Relaxed surfaces of Bi4As2Te3 (P-3m1)

Miller indices refer to the conventional cell with roughly a = 4.3 Å, c = 17.9 Å. A slab's termination, or an adsorbate's site, needn't be the most stable one. Unless it was free, the lattice is the bulk crystal's, which may come from another functional.

A (0001) slab (2 As, 4 Bi and 3 Te atoms), relaxed in r2SCAN+D4 with the first 3 atoms held:
9
Lattice="4.2826 0 0 -2.1413 3.7088 0 0 0 30.1155" pbc="T T F"
Bi 0 2.473 13.194
Te 2.141 1.236 14.965
As 0 0 17.41
Te 0 2.473 7.238
Bi 2.141 1.236 8.997
Te 0 0 11.095
Bi 0 2.473 18.8
Bi 2.141 1.236 21.537
As 0 0 22.924
